Relaxed structures from a DFT study of the aqueous cleavage of the Ga-O bond of Ga(OH)2(H2O)-OIn(OH)2(H2O) (a cluster model of an oxide of In, Ga, Zn or Sn, such as IGZO or ITO) by HF with H3O⁺; 3 further explicit waters, its parts already together

They can include metastable forms and fragments. Learned potentials proposed many of the starting structures.

The reactants' complex (1 F, 1 Ga, 18 H, 1 In and 11 O atoms, charge +1, singlet), relaxed in B3LYP-D4 in a continuum of water:
32
pbc="F F F"
O 3.115 -0.446 1.039
In 1.015 -0.453 0.485
O 0.268 -0.323 2.57
O 1.693 -0.222 -1.624
O -0.994 -0.418 -0.279
Ga -1.726 1.025 -1.27
O -0.141 1.851 -1.838
O -2.732 0.467 -2.702
O -2.613 1.957 0.073
F 4.138 0.142 -1.073
O -1.321 -3.125 -0.805
O -1.056 1.964 2.237
O 1.012 -2.662 0.426
O 1.07 1.788 0.55
H 3.437 -1.307 1.351
H -0.343 0.469 2.615
H 1.204 0.558 -1.982
H 2.68 -0.001 -1.587
H -0.27 2.602 -2.435
H -3.659 0.332 -2.454
H -2.929 2.827 -0.215
H -0.255 -1.096 2.839
H 0.4 2.091 1.213
H 3.66 -0.204 0.159
H -1.276 -3.47 -1.712
H -2.031 -3.626 -0.373
H -1.337 2.609 2.903
H -1.717 2.008 1.484
H 1.106 -3.099 1.289
H 0.165 -2.997 0.02
H 0.71 2.076 -0.335
H -1.273 -1.315 -0.568

The products' complex (1 F, 1 Ga, 18 H, 1 In and 11 O atoms, charge +1, singlet), relaxed in B3LYP-D4 in a continuum of water:
32
pbc="F F F"
O 0.225 2.824 0.948
In -1.38 1.282 0.969
O -2.622 -0.46 0.385
O -1.334 1.622 -1.178
O -0.015 -0.03 1.963
Ga 0.525 -1.584 -1.769
O -1.067 -2.079 -0.928
O 1.999 -1.939 -0.719
O 0.563 0.237 -2.192
F 0.593 -2.5 -3.351
O 2.043 2 -0.766
O 2.436 -0.018 1.108
O -0.599 -2.604 1.705
O -2.832 2.209 2.048
H 0.66 2.93 1.811
H -2.951 -0.97 1.143
H 1.582 1.374 -1.384
H -0.608 1.061 -1.635
H -1.57 -2.721 -1.452
H 1.953 -2.818 -0.313
H 0.621 0.38 -3.149
H 0.188 -3.152 1.849
H 2.505 0.772 0.532
H 0.953 2.586 0.293
H -2.06 -1.102 -0.164
H 2.562 2.61 -1.312
H 2.335 -0.767 0.458
H 0.953 0.03 1.648
H -2.175 1.382 -1.602
H -0.735 -2.589 0.725
H -2.49 3.039 2.415
H -0.256 -1.006 1.912

An intermediate (1 F, 1 Ga, 18 H, 1 In and 11 O atoms, charge +1, singlet), relaxed in B3LYP-D4 in a continuum of water:
32
pbc="F F F"
O 1.43 -0.112 2.635
In -0.16 0.191 1.071
O -1.572 0.4 2.581
O 0.465 2.36 0.848
O 1.486 -0.219 -0.299
Ga 1.386 -1.022 -2.001
O -0.56 -1.996 0.823
O 0.945 0.285 -3.224
O 0.097 -2.329 -1.715
F 2.991 -1.786 -2.39
O -2.361 -1.302 -2.066
O -0.171 -0.196 4.743
O -1.573 0.736 -0.562
O 0.128 2.436 -1.845
H 0.994 -0.196 3.533
H -2.045 1.241 2.488
H -0.824 0.106 4.045
H 0.493 2.559 -0.125
H -0.359 -2.274 -0.121
H 1.611 0.379 -3.922
H 0.331 -3.196 -2.078
H 1.973 -0.907 2.504
H -2.517 -1.039 -2.986
H 1.352 2.549 1.195
H -0.094 3.185 -2.416
H 0.51 1.725 -2.433
H -0.083 0.546 5.36
H -1.485 -1.768 -2.069
H -1.895 -0.018 -1.14
H -1.135 1.389 -1.163
H -1.486 -2.234 0.995
H 2.127 0.509 -0.268

An intermediate (1 F, 1 Ga, 18 H, 1 In and 11 O atoms, charge +1, singlet), relaxed in B3LYP-D4 in a continuum of water:
32
pbc="F F F"
O -2.75 3.316 -1.093
In -1.595 1.544 -0.254
O -0.748 1.213 -2.231
O -0.296 2.77 0.784
O -0.247 -0.191 0.385
Ga 1.959 -0.136 -0.135
O 2.089 -1.579 1.037
O 1.287 -0.257 -1.866
O 1.872 1.564 0.804
F 3.765 0.109 -0.539
O 0.899 -3.814 0.095
O 0.159 -0.991 2.869
O -1.198 -2.328 -0.709
O -3.364 0.649 0.191
H -2.238 3.892 -1.687
H 0.083 0.6 -2.163
H 1.374 -3.027 0.478
H -0.271 3.666 0.412
H 3.02 -1.764 1.238
H 1.993 -0.142 -2.52
H 2.63 2.143 0.624
H 0.981 2.144 0.786
H 0.419 -0.313 3.511
H -3.547 3.066 -1.592
H -1.365 0.799 -2.856
H 0.725 -4.399 0.848
H -2.023 -2.611 -0.287
H 1 -1.286 2.441
H -0.641 -1.034 -0.042
H -0.511 -2.992 -0.429
H -3.19 -0.244 0.528
H -0.273 -0.364 1.372
